Relaxed surfaces of Ti3N2Au2 (R-3m)

Miller indices refer to the conventional cell with roughly a = 3.0 Å, c = 34.7 Å. A slab's termination, or an adsorbate's site, needn't be the most stable one. Unless it was free, the lattice is the bulk crystal's, which may come from another functional.

A (0001) slab (2 Au, 2 N and 3 Ti atoms), relaxed in r2SCAN:
7
Lattice="3.0612 0 0 -1.5306 2.6511 0 0 0 23.5219" pbc="T T F"
Au 0 0 7.372
Ti 0 1.767 9.485
N 1.531 0.884 10.504
Ti 0 0 11.761
N 0 1.767 13.017
Ti 1.531 0.884 14.037
Au 0 0 16.15
